Relaxed surfaces of YNbN2 (P63/mmc)

Miller indices refer to the conventional cell with roughly a = 3.2 Å, c = 11.1 Å. A slab's termination, or an adsorbate's site, needn't be the most stable one. Unless it was free, the lattice is the bulk crystal's, which may come from another functional.

A (10-10) slab (16 N, 8 Nb and 8 Y atoms), relaxed in r2SCAN:
32
Lattice="3.1885 0 0 0 11.0617 0 0 0 27.2656" pbc="T T F"
Nb 1.594 8.296 7.982
N 0 6.976 8.595
N 0 9.616 8.595
Y 1.594 0.042 9.417
Y 1.594 5.489 9.417
N 0 1.429 10.44
N 0 4.101 10.44
Nb 0 8.296 10.464
Nb 1.594 2.765 11.325
N 1.594 6.97 11.303
N 1.594 9.622 11.303
Y 0 5.542 12.244
Y 0 11.051 12.244
N 1.594 1.47 13.148
N 1.594 4.061 13.148
Nb 1.594 8.296 13.209
Nb 0 2.765 14.057
N 0 7 14.117
N 0 9.592 14.117
Y 1.594 0.011 15.022
Y 1.594 5.52 15.022
Nb 0 8.296 15.941
N 0 1.44 15.962
N 0 4.091 15.962
Nb 1.594 2.765 16.801
N 1.594 6.96 16.825
N 1.594 9.632 16.825
Y 0 5.573 17.849
Y 0 11.02 17.849
N 1.594 1.445 18.671
N 1.594 4.086 18.671
Nb 0 2.765 19.284

A (10-12) slab (20 N, 10 Nb and 10 Y atoms), relaxed in r2SCAN:
40
Lattice="3.1885 0 0 0 12.3637 0 0 0 28.1339" pbc="T T F"
N 0 7.324 7.877
Y 1.594 8.612 8.812
N 1.594 4.247 8.889
Nb 0 5.773 8.919
Y 0 2.508 9.015
N 1.594 0.731 9.319
Nb 0 11.597 9.72
N 1.594 6.562 10.178
N 0 9.566 10.509
Nb 1.594 4.516 11.237
N 0 2.965 11.354
Y 1.594 1.297 11.601
Y 0 7.515 11.577
N 0 11.898 11.771
Nb 1.594 10.301 11.986
N 0 5.286 12.61
N 1.594 8.335 13.081
Nb 0 3.298 13.659
N 1.594 1.736 13.904
Y 0 0.015 14.067
Y 1.594 6.197 14.067
N 1.594 10.658 14.23
Nb 0 9.095 14.475
N 1.594 4.059 15.053
N 0 7.107 15.524
Nb 1.594 2.092 16.148
N 0 0.496 16.363
Y 1.594 11.096 16.533
Y 0 4.878 16.557
N 0 9.428 16.78
Nb 1.594 7.877 16.897
N 0 2.827 17.625
N 1.594 5.831 17.956
Nb 0 0.796 18.413
N 1.594 11.662 18.815
Y 0 9.885 19.119
Nb 0 6.62 19.214
N 1.594 8.146 19.245
Y 1.594 3.781 19.321
N 0 5.069 20.257

A (0001) slab (8 N, 4 Nb and 4 Y atoms), relaxed in r2SCAN:
16
Lattice="3.1885 0 0 0 5.5226 0 0 0 26.3617" pbc="T T F"
Y 0 5.447 7.903
N 1.594 0.883 9.096
N 0 3.729 9.225
Nb 0 1.889 10.374
Nb 1.594 4.565 10.45
N 1.594 0.939 11.692
N 0 3.66 11.748
Y 0 0.015 13.145
Y 1.594 2.746 13.216
N 1.594 4.624 14.613
N 0 1.822 14.67
Nb 0 3.719 15.912
Nb 1.594 0.873 15.988
N 1.594 4.555 17.136
N 0 1.878 17.265
Y 1.594 2.837 18.459

A (10-11) slab (32 N, 16 Nb and 16 Y atoms), relaxed in r2SCAN:
64
Lattice="3.1885 0 0 0 22.8023 0 0 0 26.0163" pbc="T T F"
Y 0 0.029 7.74
Nb 0 8.242 8.078
Nb 1.594 19.95 8.259
N 1.594 6.831 8.371
N 0 18.535 8.472
Y 0 5.209 8.873
N 1.594 9.384 8.95
Y 1.594 16.861 8.899
N 1.594 1.095 8.989
N 0 12.841 9.14
N 0 21.023 9.251
N 0 15.37 9.544
N 1.594 3.662 9.592
Y 0 10.806 9.926
Nb 1.594 13.685 10.029
Nb 0 2.182 10.177
Nb 1.594 7.731 10.498
Y 1.594 22.14 10.505
Nb 0 19.265 10.705
N 0 6.258 11.026
N 1.594 17.78 11.142
N 1.594 11.947 11.411
N 0 8.826 11.611
N 0 0.524 11.732
Y 1.594 4.672 11.657
Y 0 16.14 11.666
N 1.594 20.268 11.953
N 1.594 14.459 12.142
N 0 3.045 12.23
Nb 0 12.978 12.693
Y 1.594 10.08 12.777
Nb 1.594 1.59 12.863
Nb 0 7.136 13.153
Y 0 21.448 13.239
Nb 1.594 18.551 13.323
N 1.594 5.681 13.786
N 0 17.069 13.874
N 0 11.26 14.063
N 1.594 8.202 14.284
Y 0 4.054 14.36
Y 1.594 15.389 14.35
N 1.594 22.702 14.406
N 0 19.581 14.606
N 0 13.748 14.875
N 1.594 2.468 14.991
Nb 1.594 12.264 15.311
Nb 0 0.995 15.519
Y 0 9.389 15.511
Nb 1.594 6.544 15.839
Nb 0 17.843 15.988
Y 1.594 20.722 16.091
N 0 5.064 16.424
N 1.594 16.158 16.472
N 1.594 10.505 16.766
N 1.594 18.687 16.876
N 0 7.631 17.027
Y 1.594 3.517 17.143
Y 0 14.667 17.117
N 0 22.145 17.066
N 1.594 12.994 17.544
N 0 1.895 17.645
Nb 0 11.579 17.758
Nb 1.594 0.484 17.938
Y 1.594 8.697 18.276
